Relaxed structures: Fm-3m Ag(100) on Pnma SrZnO2(101)

10 cells of Ag(100) on 2 of SrZnO2(101), with [01-3] along [010]; the film is strained by +3.3% and −1.5% in the plane and −1.0% along its normal. The learned potential PET-MAD placed the film on the substrate, for up to three pairs of terminations. DFT then relaxed up to 6 Å on each side of the interface, with the rest of the substrate held and the rest of the film rigid, and the same atoms of each slab alone.

The interface (Ag60O64Sr32Zn32), relaxed in r2SCAN+rVV10:
188
Lattice="6.6658 0 0 0 12.7135 0 0 0 44.8" pbc="T T F"
Zn 2.499 7.335 6.661
Zn 5.832 7.335 6.661
O 0.833 8.261 7.044
O 4.165 8.261 7.044
Sr 2.501 0.733 7.198
Sr 5.834 0.733 7.198
O 2.498 5.578 7.224
O 5.83 5.578 7.224
O 0.834 2.609 7.54
O 4.167 2.609 7.54
Zn 2.501 3.741 7.634
Zn 5.833 3.741 7.634
O 0.833 11.755 7.563
O 4.166 11.755 7.563
Sr 2.499 9.907 8.192
Sr 5.832 9.907 8.192
Sr 0.833 6.048 9.008
Sr 4.165 6.048 9.008
Zn 0.834 12.215 9.522
Zn 4.167 12.215 9.522
O 2.5 0.562 9.718
O 5.833 0.562 9.718
O 2.498 4.25 9.694
O 5.83 4.25 9.694
O 2.5 7.744 10.045
O 5.833 7.744 10.045
O 0.832 10.414 10.181
O 4.165 10.414 10.181
Sr 0.833 2.432 10.281
Sr 4.165 2.432 10.281
Zn 0.834 8.497 10.768
Zn 4.167 8.497 10.768
Zn 2.5 4.743 11.566
Zn 5.833 4.743 11.566
Sr 2.5 10.814 12.092
Sr 5.833 10.814 12.092
O 2.5 2.812 12.174
O 5.833 2.812 12.174
O 0.833 5.503 12.314
O 4.166 5.503 12.314
O 0.833 8.905 12.69
O 4.166 8.905 12.69
O 0.833 12.672 12.73
O 4.166 12.672 12.73
Zn 2.5 1.01 12.908
Zn 5.833 1.01 12.908
Sr 2.5 7.107 13.448
Sr 5.833 7.107 13.448
Sr 0.833 3.444 14.072
Sr 4.166 3.444 14.072
Zn 0.833 9.541 14.612
Zn 4.166 9.541 14.612
O 2.5 1.647 14.83
O 5.833 1.647 14.83
O 2.5 10.593 14.79
O 5.833 10.593 14.79
O 2.5 5.049 15.206
O 5.833 5.049 15.206
O 0.833 7.739 15.346
O 4.166 7.739 15.346
Sr 0.833 12.451 15.428
Sr 4.166 12.451 15.428
Zn 0.833 5.808 15.955
Zn 4.166 5.808 15.955
Zn 2.5 2.105 16.721
Zn 5.833 2.105 16.721
Sr 2.5 8.176 17.248
Sr 5.833 8.176 17.248
O 2.5 0.174 17.33
O 5.833 0.174 17.33
O 0.833 2.865 17.47
O 4.166 2.865 17.47
O 0.833 6.267 17.846
O 4.166 6.267 17.846
O 0.833 10.034 17.885
O 4.166 10.034 17.885
Zn 2.5 11.086 18.064
Zn 5.833 11.086 18.064
Sr 2.5 4.469 18.604
Sr 5.833 4.469 18.604
Sr 0.833 0.806 19.228
Sr 4.166 0.806 19.228
Zn 0.833 6.903 19.767
Zn 4.166 6.903 19.767
O 2.5 7.955 19.946
O 5.833 7.955 19.946
O 2.5 11.722 19.986
O 5.833 11.722 19.986
O 2.5 2.411 20.362
O 5.833 2.411 20.362
O 0.833 5.101 20.502
O 4.166 5.101 20.502
Sr 0.833 9.813 20.584
Sr 4.166 9.813 20.584
Zn 0.833 3.162 21.121
Zn 4.166 3.164 21.114
Zn 2.502 12.185 21.876
Zn 5.833 12.183 21.875
Sr 2.497 5.491 22.374
Sr 5.836 5.494 22.371
O 2.502 10.256 22.463
O 5.835 10.253 22.471
O 0.833 0.227 22.611
O 4.168 0.225 22.623
O 0.841 7.373 22.895
O 4.176 7.368 22.906
O 0.829 3.625 23.031
O 4.166 3.628 23.02
Zn 2.511 8.438 23.096
Zn 5.842 8.436 23.105
Sr 2.49 1.837 23.745
Sr 5.836 1.831 23.732
Sr 0.841 10.774 24.39
Sr 4.173 10.782 24.394
Zn 0.82 4.197 25.047
Zn 4.166 4.252 24.985
O 2.517 8.95 25.033
O 2.484 5.32 25.09
O 5.836 5.345 25.098
O 5.854 8.946 25.056
Sr 0.862 7.237 25.423
Sr 4.185 7.274 25.44
O 2.525 12.468 25.419
O 5.846 12.463 25.465
O 0.785 2.354 25.622
O 4.16 2.444 25.654
Zn 4.187 0.595 26.123
Zn 0.887 0.502 26.228
Ag 4.16 3.434 27.846
Ag 0.207 2.393 27.939
Ag 1.617 4.86 27.993
Ag 5.576 5.982 28.111
Ag 4.188 9.857 28.133
Ag 1.565 11.12 28.098
Ag 5.611 12.35 28.111
Ag 2.774 0.949 28.238
Ag 0.144 8.638 28.188
Ag 2.834 7.379 28.297
Ag 4.866 1.641 30.015
Ag 6.211 4.101 30.05
Ag 3.592 5.329 30.033
Ag 0.81 0.385 30.097
Ag 2.175 2.926 30.063
Ag 0.851 6.651 30.113
Ag 4.879 7.939 30.129
Ag 3.574 11.781 30.114
Ag 2.178 9.286 30.161
Ag 6.205 10.523 30.153
Ag 2.86 0.993 32.097
Ag 0.193 2.255 32.128
Ag 4.202 3.501 32.119
Ag 1.545 4.782 32.126
Ag 5.536 6.028 32.123
Ag 2.877 7.298 32.099
Ag 0.204 8.586 32.14
Ag 4.201 9.867 32.141
Ag 1.535 11.178 32.137
Ag 5.522 12.443 32.135
Ag 0.868 0.337 34.146
Ag 4.867 1.608 34.146
Ag 2.201 2.879 34.146
Ag 6.2 4.151 34.146
Ag 3.534 5.422 34.146
Ag 0.868 6.693 34.146
Ag 4.867 7.965 34.146
Ag 2.201 9.236 34.146
Ag 6.2 10.507 34.146
Ag 3.534 11.779 34.146
Ag 2.863 0.97 36.173
Ag 0.196 2.241 36.173
Ag 4.196 3.512 36.173
Ag 1.53 4.784 36.173
Ag 5.529 6.055 36.173
Ag 2.863 7.326 36.173
Ag 0.196 8.598 36.173
Ag 4.196 9.869 36.173
Ag 1.53 11.14 36.173
Ag 5.529 12.412 36.173
Ag 0.863 0.336 38.156
Ag 4.862 1.607 38.156
Ag 2.196 2.879 38.156
Ag 6.195 4.15 38.156
Ag 3.529 5.421 38.156
Ag 0.863 6.693 38.156
Ag 4.862 7.964 38.156
Ag 2.196 9.235 38.156
Ag 6.195 10.507 38.156
Ag 3.529 11.778 38.156

The strained slab of Fm-3m Ag(100) alone (Ag60), relaxed in r2SCAN+rVV10:
60
Lattice="6.6658 0 0 0 12.7135 0 0 0 23.04" pbc="T T F"
Ag 2.869 0.973 6.501
Ag 0.203 2.244 6.501
Ag 4.202 3.515 6.501
Ag 1.536 4.787 6.501
Ag 5.535 6.058 6.501
Ag 2.869 7.33 6.501
Ag 0.203 8.601 6.501
Ag 4.202 9.872 6.501
Ag 1.536 11.144 6.501
Ag 5.535 12.415 6.501
Ag 0.87 0.336 8.485
Ag 4.869 1.607 8.485
Ag 2.203 2.878 8.485
Ag 6.202 4.15 8.485
Ag 3.536 5.421 8.485
Ag 0.87 6.692 8.485
Ag 4.869 7.964 8.485
Ag 2.203 9.235 8.485
Ag 6.202 10.506 8.485
Ag 3.536 11.778 8.485
Ag 2.871 0.971 10.511
Ag 0.204 2.242 10.511
Ag 4.204 3.513 10.511
Ag 1.538 4.785 10.511
Ag 5.537 6.056 10.511
Ag 2.871 7.327 10.511
Ag 0.204 8.599 10.511
Ag 4.204 9.87 10.511
Ag 1.538 11.141 10.511
Ag 5.537 12.413 10.511
Ag 0.873 0.335 12.529
Ag 4.872 1.606 12.529
Ag 2.206 2.878 12.529
Ag 6.205 4.149 12.529
Ag 3.539 5.42 12.529
Ag 0.873 6.692 12.529
Ag 4.872 7.963 12.529
Ag 2.206 9.234 12.529
Ag 6.205 10.506 12.529
Ag 3.539 11.777 12.529
Ag 2.868 0.968 14.556
Ag 0.202 2.239 14.556
Ag 4.201 3.511 14.556
Ag 1.535 4.782 14.556
Ag 5.534 6.053 14.556
Ag 2.868 7.325 14.556
Ag 0.202 8.596 14.556
Ag 4.201 9.867 14.556
Ag 1.535 11.139 14.556
Ag 5.534 12.41 14.556
Ag 0.868 0.334 16.539
Ag 4.867 1.606 16.539
Ag 2.201 2.877 16.539
Ag 6.2 4.148 16.539
Ag 3.534 5.42 16.539
Ag 0.868 6.691 16.539
Ag 4.867 7.962 16.539
Ag 2.201 9.234 16.539
Ag 6.2 10.505 16.539
Ag 3.534 11.776 16.539

The interface (Ag60O64Sr32Zn32), relaxed in r2SCAN+rVV10:
188
Lattice="6.6658 0 0 0 12.7135 0 0 0 44.8" pbc="T T F"
Sr 0.834 8.679 6.753
Sr 4.166 8.679 6.753
Zn 0.835 2.182 6.902
Zn 4.168 2.182 6.902
O 2.501 3.225 6.926
O 5.834 3.225 6.926
O 2.498 6.949 6.961
O 5.832 6.949 6.961
Sr 0.833 5.063 7.502
Sr 4.166 5.063 7.502
O 2.498 10.3 7.486
O 5.831 10.3 7.486
O 0.831 0.495 7.608
O 4.163 0.495 7.608
Zn 0.832 11.342 7.902
Zn 4.165 11.342 7.902
Zn 2.499 7.295 8.904
Zn 5.832 7.295 8.904
Sr 2.498 0.746 9.395
Sr 5.831 0.746 9.395
O 2.497 5.438 9.449
O 5.83 5.438 9.449
O 0.833 8.13 9.487
O 4.166 8.13 9.487
O 0.832 11.559 9.939
O 4.165 11.559 9.939
O 0.834 2.646 10.024
O 4.167 2.646 10.024
Zn 2.501 3.643 10.159
Zn 5.834 3.643 10.159
Sr 2.499 9.82 10.61
Sr 5.832 9.82 10.61
Sr 0.833 6.057 11.365
Sr 4.166 6.057 11.365
Zn 0.833 12.179 11.863
Zn 4.166 12.179 11.863
O 2.5 0.517 12.041
O 5.833 0.517 12.041
O 2.5 4.284 12.081
O 5.833 4.284 12.081
O 2.5 7.686 12.457
O 5.833 7.686 12.457
O 0.833 10.377 12.597
O 4.166 10.377 12.597
Sr 0.833 2.375 12.679
Sr 4.166 2.375 12.679
Zn 0.833 8.446 13.205
Zn 4.166 8.446 13.205
Zn 2.5 4.743 13.972
Zn 5.833 4.743 13.972
Sr 2.5 10.814 14.498
Sr 5.833 10.814 14.498
O 2.5 2.812 14.58
O 5.833 2.812 14.58
O 0.833 5.503 14.72
O 4.166 5.503 14.72
O 0.833 8.905 15.096
O 4.166 8.905 15.096
O 0.833 12.672 15.136
O 4.166 12.672 15.136
Zn 2.5 1.01 15.314
Zn 5.833 1.01 15.314
Sr 2.5 7.107 15.854
Sr 5.833 7.107 15.854
Sr 0.833 3.444 16.478
Sr 4.166 3.444 16.478
Zn 0.833 9.541 17.018
Zn 4.166 9.541 17.018
O 2.5 1.647 17.236
O 5.833 1.647 17.236
O 2.5 10.593 17.196
O 5.833 10.593 17.196
O 2.5 5.049 17.612
O 5.833 5.049 17.612
O 0.833 7.739 17.752
O 4.166 7.739 17.752
Sr 0.833 12.451 17.834
Sr 4.166 12.451 17.834
Zn 0.833 5.808 18.361
Zn 4.166 5.808 18.361
Zn 2.5 2.105 19.127
Zn 5.833 2.105 19.127
O 2.5 0.174 19.735
O 5.833 0.174 19.735
Sr 2.5 8.176 19.654
Sr 5.833 8.176 19.654
O 0.833 2.865 19.876
O 4.166 2.865 19.876
O 0.833 6.267 20.251
O 4.166 6.267 20.251
O 0.833 10.034 20.291
O 4.166 10.034 20.291
Zn 2.5 11.086 20.47
Zn 5.833 11.086 20.47
Sr 2.501 4.488 20.941
Sr 5.833 4.489 20.939
Sr 0.834 0.729 21.724
Sr 4.167 0.72 21.747
Zn 0.834 6.936 22.131
Zn 4.161 6.94 22.131
O 2.495 7.936 22.316
O 5.831 7.928 22.32
O 2.493 11.67 22.404
O 5.836 11.665 22.411
O 2.508 2.457 22.788
O 5.842 2.456 22.782
O 0.834 5.166 22.88
O 4.16 5.168 22.868
Sr 0.817 9.796 22.965
Sr 4.163 9.788 22.988
Zn 0.84 3.301 23.382
Zn 4.178 3.307 23.374
Zn 2.494 11.927 24.434
Zn 5.838 11.943 24.439
O 4.166 0.264 24.718
O 0.836 0.265 24.772
Sr 2.499 5.538 24.796
Sr 5.826 5.575 24.771
O 2.468 10.056 24.771
O 5.814 10.079 24.843
O 0.852 3.671 25.318
O 4.192 3.696 25.305
Sr 2.523 1.9 25.466
Sr 5.84 1.928 25.481
O 4.164 7.39 25.501
O 0.82 7.342 25.58
Zn 2.493 8.454 25.67
Zn 5.857 8.49 25.783
Ag 5.441 10.557 27.761
Ag 0.164 6.741 27.915
Ag 4.093 7.975 27.913
Ag 1.41 9.369 27.95
Ag 2.804 11.854 27.929
Ag 5.33 4.221 28.036
Ag 0.152 0.353 28.086
Ag 1.322 3.02 28.124
Ag 2.752 5.462 28.134
Ag 4.111 1.639 28.248
Ag 6.076 8.682 29.908
Ag 3.456 9.906 29.902
Ag 2.084 1.007 30.034
Ag 0.698 4.921 30.04
Ag 4.779 6.166 29.996
Ag 2.081 7.445 29.984
Ag 0.79 11.158 29.999
Ag 4.812 12.36 29.996
Ag 6.097 2.309 30.072
Ag 3.392 3.595 30.087
Ag 0.104 0.37 32.039
Ag 4.097 1.641 32.03
Ag 1.415 2.949 32.048
Ag 2.745 5.52 32.037
Ag 0.079 6.799 32.038
Ag 4.087 8.044 32.02
Ag 1.429 9.298 32.029
Ag 5.436 10.537 32.032
Ag 2.785 11.808 32.014
Ag 5.407 4.23 32.052
Ag 2.091 1.034 34.054
Ag 6.091 2.306 34.054
Ag 3.425 3.577 34.054
Ag 0.758 4.849 34.054
Ag 4.758 6.12 34.054
Ag 2.091 7.391 34.054
Ag 6.091 8.663 34.054
Ag 3.425 9.934 34.054
Ag 0.758 11.205 34.054
Ag 4.758 12.477 34.054
Ag 0.087 0.396 36.081
Ag 4.087 1.668 36.081
Ag 1.42 2.939 36.081
Ag 5.42 4.21 36.081
Ag 2.754 5.482 36.081
Ag 0.087 6.753 36.081
Ag 4.087 8.024 36.081
Ag 1.42 9.296 36.081
Ag 5.42 10.567 36.081
Ag 2.754 11.839 36.081
Ag 2.087 1.034 38.065
Ag 6.086 2.305 38.065
Ag 3.42 3.576 38.065
Ag 0.753 4.848 38.065
Ag 4.753 6.119 38.065
Ag 2.087 7.391 38.065
Ag 6.086 8.662 38.065
Ag 3.42 9.933 38.065
Ag 0.753 11.205 38.065
Ag 4.753 12.476 38.065
